Relaxed crystal structures

LiZn2InS4 (I-42m), relaxed in HSE06:
{"group": "I-42m", "cell": {"a": 5.524, "c": 11.114}, "sites": [["Li", "2a", 0, 0, 0], ["Zn", "4d", 0, 0.5, 0.25], ["In", "2b", 0, 0, 0.5], ["S", "8i", 0.2449, 0.2449, 0.1306]]}

ZnSnP2 (Pmc21), relaxed in HSE06:
{"group": "Pmc2_1", "cell": {"a": 3.994, "b": 6.927, "c": 6.581}, "sites": [["Zn", "2a", 0, 0.3296, 0], ["Sn", "2b", 0.5, 0.8344, -0.0006], ["P", "2a", 0, 0.3465, 0.3651], ["P", "2b", 0.5, 0.8218, 0.3822]]}

ZnGaGeP3 (Cm), relaxed in HSE06:
{"group": "Im", "cell": {"a": 11.545, "b": 3.843, "c": 5.479, "beta": 89.99}, "sites": [["Ga", "2a", 0, 0, 0], ["Zn", "2a", 0.3348, 0, 0.0078], ["Ge", "2a", 0.669, 0, -0.0108], ["P", "2a", 0.0029, 0.5, 0.2511], ["P", "2a", 0.3338, 0.5, 0.2537], ["P", "2a", 0.6675, 0.5, 0.245]]}

ZnGaSnP3 (Cm), relaxed in HSE06:
{"group": "Im", "cell": {"a": 11.899, "b": 3.967, "c": 5.583, "beta": 90.05}, "sites": [["Ga", "2a", 0, 0, 0], ["Zn", "2a", 0.3406, 0, 0.0106], ["Sn", "2a", 0.6715, 0, -0.0072], ["P", "2a", -0.0025, 0.5, 0.2388], ["P", "2a", 0.3441, 0.5, 0.2415], ["P", "2a", 0.67, 0.5, 0.2719]]}

ZnGa2SnP4 (Pmm2), relaxed in HSE06:
{"group": "Pmm2", "cell": {"a": 7.873, "b": 3.941, "c": 5.574}, "sites": [["Zn", "1a", 0, 0, 0.015], ["Sn", "1c", 0.5, 0, -0.0178], ["Ga", "2f", 0.2366, 0.5, 0.4965], ["P", "1b", 0, 0.5, 0.2447], ["P", "1d", 0.5, 0.5, 0.2674], ["P", "2e", 0.2361, 0, 0.7378]]}

ZnGa2SnP4 (Pm), relaxed in HSE06:
{"group": "Pm", "cell": {"a": 7.876, "b": 3.938, "c": 5.563, "beta": 89.98}, "sites": [["Zn", "1a", 0, 0, 0.011], ["Sn", "1b", 0.258, 0.5, 0.4952], ["Ga", "1a", 0.521, 0, -0.0079], ["Ga", "1b", 0.7634, 0.5, 0.5093], ["P", "1b", -0.002, 0.5, 0.2448], ["P", "1a", 0.2602, 0, 0.7772], ["P", "1b", 0.5231, 0.5, 0.239], ["P", "1a", 0.7617, 0, 0.7472]]}

ZnGaSnP3 (C2221), relaxed in HSE06:
{"group": "C222_1", "cell": {"a": 5.597, "b": 16.827, "c": 5.596}, "sites": [["Ga", "4b", 0, 0.2495, 0.25], ["Zn", "4b", 0, 0.5858, 0.25], ["Sn", "4b", 0, 0.9153, 0.25], ["P", "4a", 0.7296, 0, 0], ["P", "8c", 0.2595, 0.8293, 0.9922]]}

ZnGaSnP3 (Cc), relaxed in HSE06:
{"group": "Cc", "cell": {"a": 6.863, "b": 11.878, "c": 6.862, "beta": 109.52}, "sites": [["Zn", "4a", 0, 0.0828, 0], ["Sn", "4a", 0.0168, 0.4137, 0.0086], ["Ga", "4a", 0.0083, 0.7529, 0.0049], ["P", "4a", 0.3735, 0.0896, 0.1189], ["P", "4a", 0.4002, 0.4159, 0.1342], ["P", "4a", 0.3772, 0.7439, 0.1355]]}
